Relaxed crystal structures

LuAl3C3 (Pbca), relaxed in r2SCAN:
{"group": "Pbca", "cell": {"a": 6.779, "b": 5.867, "c": 17.033}, "sites": [["Lu", "8c", 0.125, 0.2488, -0.001], ["Al", "8c", 0.1246, 0.5825, 0.2608], ["Al", "8c", 0.1327, 0.9113, 0.1329], ["Al", "8c", 0.1172, 0.9213, 0.3679], ["C", "8c", 0.1252, 0.9161, 0.2503], ["C", "8c", 0.1269, 0.5829, 0.0866], ["C", "8c", 0.1237, 0.5832, 0.4051]]}
